Relaxed structures: Pt3In2 with Zn on 4 of 8 In sites

The cell and atoms relaxed within their starting symmetry. The learned potential PET-MAD chose the sites of any additives.

The crystal (In4Pt12Zn4), relaxed in r2SCAN:
{"group": "P6_3/mmc", "cell": {"a": 5.555, "c": 13.116}, "sites": [["In", "4f", "1/3", "2/3", 0.5896], ["Pt", "12k", 0.1664, 0.3327, 0.0961], ["Zn", "2b", 0, 0, 0.25], ["Zn", "2c", "1/3", "2/3", 0.25]]}
